Relaxed surfaces of WNi14In7Te14 (P63/m)

Miller indices refer to the conventional cell with roughly a = 10.4 Å, c = 15.8 Å. A slab's termination, or an adsorbate's site, needn't be the most stable one. Unless it was free, the lattice is the bulk crystal's, which may come from another functional.

A (0001) slab (14 In, 28 Ni, 28 Te and 2 W atoms), relaxed in r2SCAN+rVV10 with the first 22 atoms held:
72
Lattice="10.3156 0 0 -5.1578 8.9335 0 0 0 29.0899" pbc="T T F"
Te 4.384 0.869 12.419
Te 0.754 2.186 12.4
Te 7.371 3.362 12.419
Te 3.718 4.703 12.419
Te 0 5.956 12.386
Te -3.642 7.188 12.4
Te 2.888 8.493 12.4
W 0 0 13.836
Te 2.27 0.44 15.272
Te 8.8 1.746 15.272
Te 5.158 2.978 15.287
Te 1.439 4.231 15.254
Te -2.214 5.572 15.254
Te 4.404 6.748 15.272
Te 0.774 8.065 15.254
Ni 0 0 16.433
Ni 6.625 1.25 16.4
Ni 2.928 2.571 16.4
Ni -0.755 3.85 16.417
Ni 5.92 5.112 16.4
Ni 2.201 6.355 16.417
Ni -1.446 7.662 16.417
Te 4.409 0.852 7.386
Te 0.746 2.109 7.378
Te 7.373 3.393 7.386
Te 3.691 4.689 7.386
Te 0 5.956 7.399
Te -3.704 7.233 7.378
Te 2.958 8.525 7.378
Ni 6.625 1.272 8.529
Ni 2.947 2.56 8.529
Ni -0.725 3.808 8.505
Ni 5.901 5.101 8.529
Ni 2.222 6.402 8.505
Ni -1.497 7.657 8.505
Ni 0 0 8.576
In 2.226 0.44 9.886
In 8.822 1.708 9.886
In 5.158 2.978 9.89
In 1.468 4.277 9.857
In -2.188 5.523 9.857
In 4.426 6.786 9.886
In 0.719 8.066 9.857
Ni 0 0 11.264
Ni 6.602 1.271 11.282
Ni 2.958 2.581 11.282
Ni -0.767 3.833 11.287
Ni 5.914 5.082 11.282
Ni 2.222 6.353 11.287
Ni -1.455 7.681 11.287
In 4.453 0.882 17.794
In 0.739 2.177 17.779
In 7.325 3.415 17.794
In 3.695 4.636 17.794
In 0 5.956 17.806
In -3.642 7.205 17.779
In 2.903 8.485 17.779
Ni 0 0 19.092
Ni -0.76 3.839 19.148
Ni 2.213 6.356 19.148
Ni -1.453 7.672 19.148
Ni 6.631 1.27 19.168
Ni 2.942 2.556 19.168
Ni 5.9 5.108 19.168
Te 5.158 2.978 20.322
Te 1.446 4.241 20.289
Te -2.208 5.561 20.289
Te 0.762 8.066 20.289
Te 2.297 0.442 20.426
Te 8.784 1.768 20.426
Te 4.393 6.723 20.426
W 0 0 21.449
